Relaxed structures from a DFT study of Ta((CH3)3CN)(N(CH3)2)N adsorbed on N-terminated ε-TaN(10-11)

They can include metastable forms and reference structures, such as a clean host or a free molecule. Learned potentials proposed many of the starting structures, and made any amorphous part.

A slab (C6H15N87Ta85), relaxed in rev-vdW-DF2 with the first 98 atoms held:
193
Lattice="14.9646 0 0 -5.2147 13.088 0 0 0 27.5" pbc="T T F"
N 11.251 1.442 6
N 1.955 3.312 6
N 7.623 5.182 6
N -1.673 7.051 6
N 3.996 8.921 6
N 9.664 10.791 6
N 0.368 12.661 6
Ta 7.607 0.112 6.553
Ta 13.276 1.981 6.553
Ta 3.98 3.851 6.553
Ta 9.648 5.721 6.553
Ta 0.352 7.59 6.553
Ta 6.02 9.46 6.553
Ta -3.276 11.33 6.553
N 3.023 0.073 6.961
Ta 1.599 1.541 6.961
N 8.692 1.943 6.961
Ta 7.267 3.411 6.961
N -0.604 3.812 6.961
Ta -2.029 5.281 6.961
N 5.064 5.682 6.961
Ta 3.64 7.15 6.961
N 10.732 7.552 6.961
Ta 9.308 9.02 6.961
N 1.436 9.422 6.961
Ta 0.012 10.89 6.961
N 7.105 11.291 6.961
Ta 5.68 12.76 6.961
Ta 4.886 1.101 7.369
Ta 10.555 2.971 7.369
Ta 1.259 4.841 7.369
Ta 6.927 6.711 7.369
Ta -2.369 8.58 7.369
Ta 3.3 10.45 7.369
Ta 8.968 12.32 7.369
N -0.182 1.239 7.922
N 5.487 3.109 7.922
N 11.155 4.979 7.922
N 1.859 6.848 7.922
N 7.527 8.718 7.922
N -1.769 10.588 7.922
N 3.9 12.457 7.922
N 6.716 0.673 8.447
N 12.385 2.542 8.447
N 3.089 4.412 8.447
N 8.757 6.282 8.447
N -0.539 8.151 8.447
N 5.129 10.021 8.447
N -4.167 11.891 8.447
Ta 8.741 1.212 9
Ta -0.555 3.081 9
Ta 5.113 4.951 9
Ta 10.782 6.821 9
Ta 1.486 8.69 9
Ta 7.154 10.56 9
Ta -2.142 12.43 9
Ta 12.029 0.772 9.408
N 4.157 1.173 9.408
Ta 2.733 2.641 9.408
N 9.826 3.043 9.408
Ta 8.401 4.511 9.408
N 0.529 4.912 9.408
Ta -0.895 6.381 9.408
N 6.198 6.782 9.408
Ta 4.773 8.251 9.408
N -3.098 8.652 9.408
Ta 10.442 10.12 9.408
N 2.57 10.521 9.408
Ta 1.146 11.99 9.408
N 8.239 12.391 9.408
Ta 0.352 0.332 9.816
Ta 6.02 2.201 9.816
Ta 11.689 4.071 9.816
Ta 2.393 5.941 9.816
Ta 8.061 7.811 9.816
Ta -1.235 9.68 9.816
Ta 4.433 11.55 9.816
N 10.248 0.469 10.369
N 0.952 2.339 10.369
N 6.62 4.209 10.369
N 12.289 6.078 10.369
N 2.993 7.948 10.369
N 8.661 9.818 10.369
N -0.635 11.688 10.369
N 7.85 1.772 10.894
N -1.446 3.642 10.894
N 4.223 5.512 10.894
N 9.891 7.382 10.894
N 0.595 9.251 10.894
N 6.263 11.121 10.894
N -3.033 12.991 10.894
Ta 4.206 0.442 11.447
Ta 9.875 2.312 11.447
Ta 0.579 4.181 11.447
Ta 6.247 6.051 11.447
Ta -3.049 7.921 11.447
Ta 2.619 9.79 11.447
Ta 8.288 11.66 11.447
Ta 5.926 9.345 11.848
N -1.97 9.751 11.845
N 14.593 0.393 11.856
Ta 13.18 1.864 11.852
N 5.294 2.264 11.858
Ta 3.882 3.736 11.854
N 10.968 4.136 11.854
Ta 9.551 5.609 11.855
N 1.66 6.007 11.858
Ta 0.247 7.483 11.87
N 7.343 7.878 11.864
Ta -3.383 11.22 11.86
N 3.705 11.613 11.858
Ta 2.293 13.083 11.851
Ta 1.484 1.436 12.262
Ta 7.152 3.298 12.267
Ta 12.839 5.181 12.271
Ta 3.535 7.034 12.264
Ta 9.195 8.921 12.273
Ta -0.109 10.778 12.268
Ta 5.564 12.645 12.266
N 11.389 1.567 12.79
N 2.095 3.45 12.793
N 7.762 5.314 12.799
N -1.531 7.191 12.829
N 4.142 9.053 12.79
N 9.795 10.921 12.809
N 0.505 12.793 12.795
N 3.3 0.975 13.32
N 8.968 2.825 13.333
N 5.352 6.569 13.336
N 11.004 8.416 13.348
N 1.722 10.317 13.33
N 7.382 12.178 13.335
N -0.32 4.706 13.388
Ta 5.375 1.603 13.936
Ta 11.039 3.461 13.916
Ta 1.758 5.334 13.936
Ta 7.425 7.216 13.938
Ta -1.909 9.068 13.895
Ta 3.783 10.94 13.935
Ta 9.47 12.801 13.93
Ta 1.373 8.52 14.248
Ta 8.557 1.029 14.272
N 0.775 1.544 14.321
Ta -0.736 2.878 14.26
N 6.43 3.42 14.327
Ta 4.936 4.775 14.277
N 12.082 5.26 14.273
Ta 10.6 6.611 14.262
N 2.827 7.143 14.325
N 8.469 9.04 14.326
Ta 6.969 10.388 14.27
N -0.848 10.903 14.315
Ta -2.322 12.286 14.254
N 4.838 12.766 14.322
Ta 11.949 0.733 14.593
Ta 2.66 2.609 14.594
Ta 8.327 4.478 14.592
Ta 4.698 8.221 14.596
Ta 1.056 11.956 14.601
Ta 10.368 10.025 14.683
Ta -1.02 6.263 14.753
N 12.468 2.557 15.145
N -4.057 11.925 15.135
N 6.804 0.688 15.161
N 3.18 4.435 15.162
N 8.842 6.298 15.165
N -0.392 8.276 15.214
N 5.224 10.046 15.162
N -3.113 9.182 15.805
H 11.642 4.266 16.746
Ta -1.62 8.402 16.732
N -1.568 6.414 16.769
H -0.861 3.791 17.144
H 10.874 5.696 17.496
C 11.63 4.906 17.636
H -2.028 11.222 17.711
C -1.952 5.52 17.888
H -0.314 11.625 18.031
C -0.901 4.415 18.051
N -0.789 9.557 18.125
H 0.097 4.849 18.213
C -1.15 10.957 18.319
H 11.324 4.287 18.495
H 1.247 9.819 18.639
H 0.681 8.131 18.657
H -1.152 3.763 18.902
C 0.388 9.167 18.887
H -2.749 7.165 19.093
C -2.014 6.344 19.185
H -1.032 6.771 19.436
H -1.39 11.162 19.379
H 12.629 5.718 20.032
H 0.207 9.24 19.976

A slab (C6H15N87Ta85), relaxed in rev-vdW-DF2 with the first 98 atoms held:
193
Lattice="14.9646 0 0 -5.2147 13.088 0 0 0 27.5" pbc="T T F"
N 11.251 1.442 6
N 1.955 3.312 6
N 7.623 5.182 6
N -1.673 7.051 6
N 3.996 8.921 6
N 9.664 10.791 6
N 0.368 12.661 6
Ta 7.607 0.112 6.553
Ta 13.276 1.981 6.553
Ta 3.98 3.851 6.553
Ta 9.648 5.721 6.553
Ta 0.352 7.59 6.553
Ta 6.02 9.46 6.553
Ta -3.276 11.33 6.553
N 3.023 0.073 6.961
Ta 1.599 1.541 6.961
N 8.692 1.943 6.961
Ta 7.267 3.411 6.961
N -0.604 3.812 6.961
Ta -2.029 5.281 6.961
N 5.064 5.682 6.961
Ta 3.64 7.15 6.961
N 10.732 7.552 6.961
Ta 9.308 9.02 6.961
N 1.436 9.422 6.961
Ta 0.012 10.89 6.961
N 7.105 11.291 6.961
Ta 5.68 12.76 6.961
Ta 4.886 1.101 7.369
Ta 10.555 2.971 7.369
Ta 1.259 4.841 7.369
Ta 6.927 6.711 7.369
Ta -2.369 8.58 7.369
Ta 3.3 10.45 7.369
Ta 8.968 12.32 7.369
N -0.182 1.239 7.922
N 5.487 3.109 7.922
N 11.155 4.979 7.922
N 1.859 6.848 7.922
N 7.527 8.718 7.922
N -1.769 10.588 7.922
N 3.9 12.457 7.922
N 6.716 0.673 8.447
N 12.385 2.542 8.447
N 3.089 4.412 8.447
N 8.757 6.282 8.447
N -0.539 8.151 8.447
N 5.129 10.021 8.447
N -4.167 11.891 8.447
Ta 8.741 1.212 9
Ta -0.555 3.081 9
Ta 5.113 4.951 9
Ta 10.782 6.821 9
Ta 1.486 8.69 9
Ta 7.154 10.56 9
Ta -2.142 12.43 9
Ta 12.029 0.772 9.408
N 4.157 1.173 9.408
Ta 2.733 2.641 9.408
N 9.826 3.043 9.408
Ta 8.401 4.511 9.408
N 0.529 4.912 9.408
Ta -0.895 6.381 9.408
N 6.198 6.782 9.408
Ta 4.773 8.251 9.408
N -3.098 8.652 9.408
Ta 10.442 10.12 9.408
N 2.57 10.521 9.408
Ta 1.146 11.99 9.408
N 8.239 12.391 9.408
Ta 0.352 0.332 9.816
Ta 6.02 2.201 9.816
Ta 11.689 4.071 9.816
Ta 2.393 5.941 9.816
Ta 8.061 7.811 9.816
Ta -1.235 9.68 9.816
Ta 4.433 11.55 9.816
N 10.248 0.469 10.369
N 0.952 2.339 10.369
N 6.62 4.209 10.369
N 12.289 6.078 10.369
N 2.993 7.948 10.369
N 8.661 9.818 10.369
N -0.635 11.688 10.369
N 7.85 1.772 10.894
N -1.446 3.642 10.894
N 4.223 5.512 10.894
N 9.891 7.382 10.894
N 0.595 9.251 10.894
N 6.263 11.121 10.894
N -3.033 12.991 10.894
Ta 4.206 0.442 11.447
Ta 9.875 2.312 11.447
Ta 0.579 4.181 11.447
Ta 6.247 6.051 11.447
Ta -3.049 7.921 11.447
Ta 2.619 9.79 11.447
Ta 8.288 11.66 11.447
Ta 13.185 1.867 11.85
N 5.29 2.271 11.845
N 10.951 4.135 11.848
N 1.663 6.014 11.847
Ta 7.526 0.001 11.867
N 14.603 0.401 11.866
Ta 3.872 3.742 11.863
Ta 9.53 5.605 11.854
Ta 0.248 7.477 11.852
N 7.339 7.869 11.859
Ta 5.927 9.34 11.852
N -1.956 9.739 11.854
Ta -3.363 11.216 11.858
N 3.716 11.609 11.858
Ta 1.491 1.454 12.28
Ta 7.163 3.297 12.283
Ta 12.819 5.167 12.266
Ta 3.522 7.048 12.264
Ta 9.194 8.907 12.267
Ta -0.098 10.772 12.262
Ta 5.582 12.642 12.263
N 11.398 1.571 12.785
N 2.077 3.456 12.801
N 7.741 5.304 12.799
N -1.538 7.181 12.797
N 4.141 9.055 12.793
N 9.807 10.924 12.799
N 0.51 12.775 12.785
N -0.332 4.705 13.335
N 5.336 6.57 13.337
N 11.008 8.437 13.333
N 1.719 10.317 13.334
N 7.398 12.17 13.337
N 3.294 0.947 13.358
N 8.992 2.836 13.388
Ta 5.332 1.533 13.872
Ta 11.064 3.46 13.915
Ta 1.735 5.359 13.914
Ta 7.431 7.186 13.936
Ta -1.877 9.075 13.936
Ta 3.802 10.945 13.935
Ta 9.475 12.838 13.941
Ta 8.641 1.019 14.274
N 0.768 1.573 14.328
Ta -0.731 2.912 14.271
N 6.397 3.368 14.301
Ta 4.922 4.792 14.264
N 12.09 5.285 14.323
Ta 10.587 6.628 14.254
N 2.796 7.189 14.315
Ta 1.294 8.526 14.277
N 8.48 9.019 14.324
Ta 6.981 10.372 14.271
N -0.795 10.868 14.335
Ta -2.312 12.207 14.262
N 4.883 12.747 14.322
Ta 11.966 0.741 14.587
Ta -0.982 6.354 14.602
Ta 4.699 8.217 14.596
Ta 10.372 10.084 14.588
Ta 1.082 11.918 14.582
Ta 2.703 2.623 14.667
Ta 8.306 4.413 14.774
N 3.159 4.54 15.114
N 12.479 2.57 15.16
N 8.852 6.295 15.159
N -0.459 8.172 15.169
N 5.23 10.044 15.16
N -4.068 11.912 15.154
N 6.857 0.713 15.28
N 4.389 2.165 15.697
Ta 6.276 2.251 16.382
N 7.972 3.454 16.56
H 10.693 4.12 16.818
H 9.964 1.738 17.248
H 9.712 5.479 17.446
C 10.033 4.446 17.64
C 8.829 3.507 17.792
H 1.76 12.589 17.883
N 5.939 1.321 18.105
C 9.359 2.097 18.099
H 8.539 1.388 18.276
H 4.708 2.996 18.546
H 0.1 12.436 18.545
C 1.016 13.059 18.545
H 10.629 4.431 18.566
H 7.547 5.012 18.702
H 3.981 1.416 18.918
C 4.932 1.983 18.927
H 10.002 2.112 18.993
C 7.97 4.029 18.956
H 7.151 3.335 19.186
H 1.423 13.05 19.574
H 8.584 4.14 19.863
H 5.273 2.093 19.974

A slab (C6H15N87Ta85), relaxed in rev-vdW-DF2 with the first 98 atoms held:
193
Lattice="14.9646 0 0 -5.2147 13.088 0 0 0 27.5" pbc="T T F"
N 11.251 1.442 6
N 1.955 3.312 6
N 7.623 5.182 6
N -1.673 7.051 6
N 3.996 8.921 6
N 9.664 10.791 6
N 0.368 12.661 6
Ta 7.607 0.112 6.553
Ta 13.276 1.981 6.553
Ta 3.98 3.851 6.553
Ta 9.648 5.721 6.553
Ta 0.352 7.59 6.553
Ta 6.02 9.46 6.553
Ta -3.276 11.33 6.553
N 3.023 0.073 6.961
Ta 1.599 1.541 6.961
N 8.692 1.943 6.961
Ta 7.267 3.411 6.961
N -0.604 3.812 6.961
Ta -2.029 5.281 6.961
N 5.064 5.682 6.961
Ta 3.64 7.15 6.961
N 10.732 7.552 6.961
Ta 9.308 9.02 6.961
N 1.436 9.422 6.961
Ta 0.012 10.89 6.961
N 7.105 11.291 6.961
Ta 5.68 12.76 6.961
Ta 4.886 1.101 7.369
Ta 10.555 2.971 7.369
Ta 1.259 4.841 7.369
Ta 6.927 6.711 7.369
Ta -2.369 8.58 7.369
Ta 3.3 10.45 7.369
Ta 8.968 12.32 7.369
N -0.182 1.239 7.922
N 5.487 3.109 7.922
N 11.155 4.979 7.922
N 1.859 6.848 7.922
N 7.527 8.718 7.922
N -1.769 10.588 7.922
N 3.9 12.457 7.922
N 6.716 0.673 8.447
N 12.385 2.542 8.447
N 3.089 4.412 8.447
N 8.757 6.282 8.447
N -0.539 8.151 8.447
N 5.129 10.021 8.447
N -4.167 11.891 8.447
Ta 8.741 1.212 9
Ta -0.555 3.081 9
Ta 5.113 4.951 9
Ta 10.782 6.821 9
Ta 1.486 8.69 9
Ta 7.154 10.56 9
Ta -2.142 12.43 9
Ta 12.029 0.772 9.408
N 4.157 1.173 9.408
Ta 2.733 2.641 9.408
N 9.826 3.043 9.408
Ta 8.401 4.511 9.408
N 0.529 4.912 9.408
Ta -0.895 6.381 9.408
N 6.198 6.782 9.408
Ta 4.773 8.251 9.408
N -3.098 8.652 9.408
Ta 10.442 10.12 9.408
N 2.57 10.521 9.408
Ta 1.146 11.99 9.408
N 8.239 12.391 9.408
Ta 0.352 0.332 9.816
Ta 6.02 2.201 9.816
Ta 11.689 4.071 9.816
Ta 2.393 5.941 9.816
Ta 8.061 7.811 9.816
Ta -1.235 9.68 9.816
Ta 4.433 11.55 9.816
N 10.248 0.469 10.369
N 0.952 2.339 10.369
N 6.62 4.209 10.369
N 12.289 6.078 10.369
N 2.993 7.948 10.369
N 8.661 9.818 10.369
N -0.635 11.688 10.369
N 7.85 1.772 10.894
N -1.446 3.642 10.894
N 4.223 5.512 10.894
N 9.891 7.382 10.894
N 0.595 9.251 10.894
N 6.263 11.121 10.894
N -3.033 12.991 10.894
Ta 4.206 0.442 11.447
Ta 9.875 2.312 11.447
Ta 0.579 4.181 11.447
Ta 6.247 6.051 11.447
Ta -3.049 7.921 11.447
Ta 2.619 9.79 11.447
Ta 8.288 11.66 11.447
N 5.294 2.263 11.844
N -1.977 9.748 11.835
Ta -3.398 11.22 11.847
N 14.592 0.409 11.852
Ta 13.171 1.867 11.851
Ta 3.877 3.737 11.858
N 10.968 4.128 11.855
Ta 9.56 5.606 11.856
N 1.674 6.012 11.862
Ta 0.262 7.482 11.857
N 7.345 7.879 11.864
Ta 5.931 9.348 11.851
N 3.7 11.619 11.857
Ta 2.277 13.083 11.86
Ta -0.091 10.762 12.245
Ta 1.488 1.444 12.28
Ta 7.16 3.302 12.264
Ta 12.831 5.162 12.268
Ta 3.538 7.046 12.266
Ta 9.199 8.928 12.282
Ta 5.561 12.648 12.267
N 11.386 1.572 12.794
N 2.088 3.461 12.8
N 7.767 5.318 12.797
N -1.527 7.164 12.785
N 4.146 9.064 12.791
N 9.794 10.929 12.807
N 0.489 12.779 12.807
N 8.972 2.817 13.344
N -0.317 4.712 13.335
N 5.357 6.58 13.338
N 1.731 10.336 13.349
N 7.381 12.186 13.333
N 3.322 0.94 13.405
N 11.003 8.417 13.365
Ta 5.398 1.624 13.893
Ta 11.05 3.474 13.935
Ta 1.76 5.364 13.937
Ta 7.433 7.234 13.938
Ta -1.923 8.997 13.86
Ta 3.781 10.95 13.935
Ta 9.465 12.837 13.919
N -0.844 10.781 14.199
Ta 8.513 1.017 14.274
N 0.741 1.595 14.308
Ta -0.757 2.917 14.274
N 6.446 3.433 14.316
Ta 4.941 4.782 14.261
N 12.135 5.273 14.337
Ta 10.601 6.592 14.256
N 2.822 7.176 14.331
Ta 1.348 8.551 14.303
N 8.482 9.057 14.334
Ta 6.979 10.395 14.274
N 4.823 12.786 14.326
Ta -2.273 12.245 14.375
Ta 11.941 0.741 14.597
Ta 2.694 2.626 14.616
Ta 8.337 4.477 14.588
Ta -0.939 6.346 14.597
Ta 4.701 8.235 14.595
Ta 10.406 10.102 14.676
Ta 0.987 11.908 14.684
N -4.1 12.001 15.14
N 6.747 0.691 15.161
N 12.457 2.556 15.173
N 3.199 4.459 15.162
N 8.848 6.307 15.155
N -0.438 8.227 15.229
N 5.225 10.059 15.159
N -2.851 9.599 15.707
N -1.125 12.134 16.242
H 3.829 1.761 16.278
Ta -1.03 10.045 16.288
H 2.109 1.004 16.507
C 3.09 1.241 16.966
C -1.437 13.009 17.413
H 5.771 0.802 17.508
H 2.911 1.908 17.822
H -3.335 12.004 17.797
N -0.734 9.384 18.143
C 5.07 0.265 18.163
H 1.237 10.152 18.221
H -2.591 8.401 18.323
C -2.438 12.314 18.356
H 0.347 12.431 18.509
C 0.542 9.55 18.827
H -1.983 11.43 18.822
C -1.649 8.521 18.875
H 4.852 0.886 19.045
H -1.204 7.52 19.037
H 1.019 8.57 19.014
H -2.749 13.004 19.157
H 0.408 10.055 19.804
H -1.882 8.946 19.871
